Relaxed surfaces of CaNiCuP2 (I-4m2)

Miller indices refer to the conventional cell with roughly a = 4.0 Å, c = 9.6 Å. A slab's termination, or an adsorbate's site, needn't be the most stable one. Unless it was free, the lattice is the bulk crystal's, which may come from another functional.

A (103) slab (6 Ca, 6 Cu, 6 Ni and 12 P atoms), relaxed in r2SCAN with the first 10 atoms held:
30
Lattice="3.9237 0 0 -1.9618 7.5649 0 0 0 28.5779" pbc="T T F"
Ni 0 2.953 12.44
P 0 0.651 12.712
Ca 0 5.972 13.056
P 1.962 3.728 13.401
Cu 1.962 1.426 13.673
Ni 1.962 7.465 14.905
P 1.962 5.163 15.177
Ca 0 2.919 15.521
P 1.962 0.676 15.866
Cu 0 5.938 16.138
P 0 6.634 7.803
Ni 1.962 1.333 7.93
Ca 1.962 4.512 7.999
P 0 2.297 8.334
Cu 1.962 7.499 8.603
Ni 0 5.973 10.032
P 0 3.693 10.188
Ca 1.962 1.433 10.606
P 1.961 6.77 10.915
Cu 1.962 4.442 11.178
Ni 1.962 4.432 17.381
P 1.962 2.118 17.659
Ca 1.962 7.437 17.938
P 0 5.175 18.351
Cu 0 2.867 18.613
Ni 1.962 1.395 19.877
P 0 6.596 20.162
Ca 1.962 4.351 20.558
Cu 0 0.004 20.708
P 0 2.252 20.836

A (112) slab (6 Ca, 6 Cu, 6 Ni and 12 P atoms), relaxed in r2SCAN:
30
Lattice="5.5032 0 0 0 5.5489 0 0 0 28.1515" pbc="T T F"
P 3.106 5.478 7.47
Ca 4.09 2.773 7.987
Cu 1.424 1.249 8.255
Ni 1.393 4.315 8.362
P 5.045 0.004 8.599
P 1.695 2.776 9.865
Ca 2.746 0.007 10.547
Ni 5.444 1.383 10.46
Cu 5.432 4.185 10.466
P 3.703 2.773 11.027
P 0.32 0.004 12.302
Cu 4.067 1.404 12.881
Ca 1.304 2.78 12.864
Ni 4.064 4.154 12.882
P 2.297 0.008 13.462
P 4.421 2.782 14.69
Ca 5.415 0.006 15.288
Ni 2.655 1.38 15.27
Cu 2.651 4.179 15.271
P 0.896 2.779 15.85
P 3.015 5.548 17.125
Ca 3.973 2.781 17.605
Cu 1.287 1.41 17.685
Ni 1.274 4.157 17.692
P 5.024 0.002 18.286
P 1.674 2.778 19.552
Ni 5.325 1.54 19.789
Cu 5.295 4.023 19.896
Ca 2.629 5.547 20.165
P 3.612 2.704 20.682

A (104) slab (11 Ca, 11 Cu, 11 Ni and 22 P atoms), relaxed in r2SCAN with the first 20 atoms held:
55
Lattice="3.9237 0 0 0 18.3487 0 0 0 26.2789" pbc="T T F"
Cu 0 7.833 11.615
Ca 1.962 12.42 11.615
P 0 14.69 11.575
Ni 0 17.008 11.615
P 0 10.151 11.655
Ca 0 1.568 12.631
P 1.962 3.837 12.592
Ni 1.962 6.155 12.631
Cu 1.962 15.329 12.631
P 1.962 17.647 12.671
Cu 0 4.477 13.648
Ca 1.962 9.064 13.648
P 0 11.334 13.608
Ni 0 13.651 13.648
P 0 6.795 13.687
P 1.962 0.481 14.624
Ni 1.962 2.799 14.664
Cu 1.962 11.973 14.664
P 1.962 14.291 14.704
Ca 0 16.561 14.664
P 0 3.006 7.771
Ni 0 5.222 7.983
Cu 1.962 3.76 8.459
P 1.962 6.114 8.451
Ca 0 8.358 8.461
P 1.962 10.469 8.536
Ni 1.962 12.678 8.973
Cu 0 11.203 9.465
P 0 13.582 9.502
Ca 1.962 15.803 9.459
P 0 17.953 9.496
Ni 0 1.868 9.68
Cu 1.962 0.283 10.526
P 1.962 7.193 10.531
P 1.962 2.618 10.611
Ca 0 4.897 10.636
Ni 1.962 9.488 10.653
Ca 1.962 5.724 15.619
P 0 7.999 15.637
Cu 0 1.111 15.673
P 0 3.428 15.722
Ni 0 10.32 15.678
Cu 1.962 8.636 16.644
Ca 0 13.21 16.704
P 1.962 15.44 16.731
P 1.962 10.994 16.824
Ni 1.962 17.831 16.762
Cu 0 16.333 17.405
P 0 4.598 17.701
Ni 0 6.953 17.717
P 0 0.198 17.795
Ca 1.962 2.319 17.797
Cu 1.962 5.482 18.377
Ca 0 9.727 18.642
P 1.962 7.692 18.787

A (116) slab (8 Ca, 8 Cu, 8 Ni and 16 P atoms), relaxed in r2SCAN:
40
Lattice="5.5489 0 0 0 9.5847 0 0 0 25.4188" pbc="T T F"
P 5.536 2.823 7.547
Ca 0.001 9.561 7.841
Cu 4.328 4.662 8.118
Ni 1.173 4.608 8.21
P 0.059 6.576 8.227
P 2.781 0.452 8.798
Cu 1.451 2.268 9.226
Ca 2.786 7.135 9.173
Ni 4.119 2.302 9.257
P 2.763 4.131 9.613
P 0.002 7.699 10.234
Ni 1.387 9.497 10.645
Cu 4.145 9.514 10.617
Ca 5.546 4.708 10.725
P 0 1.734 11.019
P 2.778 5.306 11.628
Ca 2.763 2.299 12.009
Cu 1.371 7.115 11.996
Ni 4.181 7.119 11.997
P 2.771 8.934 12.382
P 5.546 2.85 13.037
Ni 1.407 4.665 13.422
Cu 4.145 4.668 13.423
Ca 5.538 9.485 13.409
P 0.004 6.478 13.791
P 2.774 0.465 14.4
Ca 2.772 7.075 14.694
Cu 1.37 2.27 14.802
Ni 4.161 2.286 14.774
P 2.776 4.085 15.185
P 5.538 7.652 15.806
Ca 0.012 4.648 16.245
Ni 1.344 9.481 16.162
Cu 4.225 9.515 16.192
P 0.006 1.747 16.621
P 2.833 5.207 17.192
Ni 3.948 7.176 17.209
Cu 1.554 7.122 17.301
Ca 2.776 2.222 17.578
P 2.762 8.961 17.872
